Relaxed surfaces of FeSi (Pm-3m)

Miller indices refer to the conventional cell with roughly a = 2.8 Å. A slab's termination, or an adsorbate's site, needn't be the most stable one. Unless it was free, the lattice is the bulk crystal's, which may come from another functional.

A (110) slab (5 Fe and 5 Si atoms), relaxed in RPBE:
10
Lattice="2.7758 0 0 0 3.9255 0 0 0 21.991" pbc="T T F"
Si 1.388 1.963 7
Fe 0 0 7.136
Si 1.388 0 9.019
Fe 0 1.963 9.08
Fe 0 0 10.996
Si 1.388 1.963 10.996
Fe 0 1.963 12.911
Si 1.388 0 12.972
Fe 0 0 14.855
Si 1.388 1.963 14.991

A (110) slab with CO2H added as an adsorbate (1 C, 20 Fe, 1 H, 2 O and 20 Si atoms), relaxed in RPBE with the first 24 atoms held:
44
Lattice="5.5515 3.9255 0 -5.5515 3.9255 0 0 0 21.991" pbc="T T F"
Si -1.388 1.963 5.75
Si 1.388 1.963 5.75
Si -1.388 5.888 5.75
Si 1.388 5.888 5.75
Fe 0 0 5.886
Fe -2.776 3.926 5.886
Fe 0 3.926 5.886
Fe 2.776 3.926 5.886
Fe -2.776 1.963 7.83
Fe 0 1.963 7.83
Fe 2.776 1.963 7.83
Si -4.164 3.926 7.769
Si -1.388 3.926 7.769
Si 1.388 3.926 7.769
Si 4.164 3.926 7.769
Fe 0 5.888 7.83
Fe 0 0 9.746
Si -1.388 1.963 9.746
Si 1.388 1.963 9.746
Fe -2.776 3.926 9.746
Fe 0 3.926 9.746
Fe 2.776 3.926 9.746
Si -1.388 5.888 9.746
Si 1.388 5.888 9.746
Fe -0.009 1.937 11.672
Fe -2.77 1.992 11.666
Si -1.381 3.925 11.735
Si 1.383 3.925 11.703
Si 4.155 3.925 11.739
Fe -2.77 5.859 11.667
Fe -0.009 5.914 11.672
Si -4.177 3.926 11.756
Fe -0.002 3.925 13.591
Fe 2.763 3.926 13.573
Si -1.409 1.977 13.731
Si 1.405 2.021 13.672
Fe -5.532 3.926 13.713
Fe -2.874 3.925 13.732
Si 1.405 5.83 13.671
Si -1.409 5.874 13.731
C -3.605 3.917 15.547
O -4.868 3.92 15.706
H -1.951 3.902 16.446
O -2.894 3.903 16.696

A (110) slab with CO2H added as an adsorbate (1 C, 20 Fe, 1 H, 2 O and 20 Si atoms), relaxed in RPBE with the first 24 atoms held:
44
Lattice="5.5515 3.9255 0 -5.5515 3.9255 0 0 0 21.991" pbc="T T F"
Si -1.388 1.963 5.75
Si 1.388 1.963 5.75
Si -1.388 5.888 5.75
Si 1.388 5.888 5.75
Fe 0 0 5.886
Fe -2.776 3.926 5.886
Fe 0 3.926 5.886
Fe 2.776 3.926 5.886
Fe -2.776 1.963 7.83
Fe 0 1.963 7.83
Fe 2.776 1.963 7.83
Si -4.164 3.926 7.769
Si -1.388 3.926 7.769
Si 1.388 3.926 7.769
Si 4.164 3.926 7.769
Fe 0 5.888 7.83
Fe 0 0 9.746
Si -1.388 1.963 9.746
Si 1.388 1.963 9.746
Fe -2.776 3.926 9.746
Fe 0 3.926 9.746
Fe 2.776 3.926 9.746
Si -1.388 5.888 9.746
Si 1.388 5.888 9.746
Fe -0.019 5.885 11.639
Fe -2.763 1.993 11.658
Fe 0.011 1.965 11.661
Si -4.173 3.903 11.748
Si -1.373 3.926 11.742
Si 1.391 3.943 11.726
Si 4.151 3.923 11.714
Fe -2.783 5.847 11.68
Fe 0.026 3.935 13.613
Fe 2.762 3.954 13.596
Fe -0.029 7.829 13.58
Si -1.389 1.963 13.692
Si 1.394 1.977 13.71
Fe -2.812 3.927 13.745
Si -1.386 5.893 13.723
Si 1.378 5.865 14.128
C -3.085 3.481 15.601
O 1.692 6.397 15.898
H -2.02 4.806 16.394
O -2.599 4.079 16.694

A (110) slab with CO2H added as an adsorbate (1 C, 20 Fe, 1 H, 2 O and 20 Si atoms), relaxed in RPBE with the first 24 atoms held:
44
Lattice="5.5515 3.9255 0 -5.5515 3.9255 0 0 0 21.991" pbc="T T F"
Si -1.388 1.963 5.75
Si 1.388 1.963 5.75
Si -1.388 5.888 5.75
Si 1.388 5.888 5.75
Fe 0 0 5.886
Fe -2.776 3.926 5.886
Fe 0 3.926 5.886
Fe 2.776 3.926 5.886
Fe -2.776 1.963 7.83
Fe 0 1.963 7.83
Fe 2.776 1.963 7.83
Si -4.164 3.926 7.769
Si -1.388 3.926 7.769
Si 1.388 3.926 7.769
Si 4.164 3.926 7.769
Fe 0 5.888 7.83
Fe 0 0 9.746
Si -1.388 1.963 9.746
Si 1.388 1.963 9.746
Fe -2.776 3.926 9.746
Fe 0 3.926 9.746
Fe 2.776 3.926 9.746
Si -1.388 5.888 9.746
Si 1.388 5.888 9.746
Fe -0.004 1.929 11.667
Fe -2.771 1.996 11.667
Si -1.385 3.925 11.745
Si 1.388 3.925 11.702
Si 4.161 3.925 11.745
Fe -2.771 5.855 11.667
Fe -0.004 5.922 11.667
Si -4.164 3.925 11.765
Fe 0.017 3.925 13.576
Fe 2.759 3.925 13.576
Si -1.388 1.963 13.694
Si 1.388 2.017 13.679
Fe -5.511 3.925 13.724
Fe -2.816 3.925 13.724
Si 1.388 5.834 13.678
Si -1.388 5.888 13.694
O -5.309 3.923 15.759
O -3.018 3.923 15.759
C -4.163 3.921 16.312
H -4.163 3.918 17.418

A (110) slab with CO2H added as an adsorbate (1 C, 20 Fe, 1 H, 2 O and 20 Si atoms), relaxed in RPBE with the first 24 atoms held:
44
Lattice="5.5515 3.9255 0 -5.5515 3.9255 0 0 0 21.991" pbc="T T F"
Si -1.388 1.963 5.75
Si 1.388 1.963 5.75
Si -1.388 5.888 5.75
Si 1.388 5.888 5.75
Fe 0 0 5.886
Fe -2.776 3.926 5.886
Fe 0 3.926 5.886
Fe 2.776 3.926 5.886
Fe -2.776 1.963 7.83
Fe 0 1.963 7.83
Fe 2.776 1.963 7.83
Si -4.164 3.926 7.769
Si -1.388 3.926 7.769
Si 1.388 3.926 7.769
Si 4.164 3.926 7.769
Fe 0 5.888 7.83
Fe 0 0 9.746
Si -1.388 1.963 9.746
Si 1.388 1.963 9.746
Fe -2.776 3.926 9.746
Fe 0 3.926 9.746
Fe 2.776 3.926 9.746
Si -1.388 5.888 9.746
Si 1.388 5.888 9.746
Fe -2.754 5.887 11.632
Fe -0.015 1.988 11.654
Si -4.169 3.947 11.724
Si 4.171 3.922 11.715
Fe 0.01 5.849 11.683
Fe 2.764 5.89 11.654
Si -1.39 3.923 11.758
Si 1.39 3.899 11.758
Fe 0.007 0.023 13.601
Fe -2.817 3.95 13.602
Fe 2.795 3.915 13.589
Si -1.406 1.958 13.682
Fe 0.013 3.912 13.746
Si -1.418 5.904 13.716
Si 1.399 5.906 13.685
Si 1.408 1.948 14.187
O -0.011 3.969 15.821
O 1.307 2.129 16.052
C 0.61 3.121 16.506
H 0.568 3.203 17.606
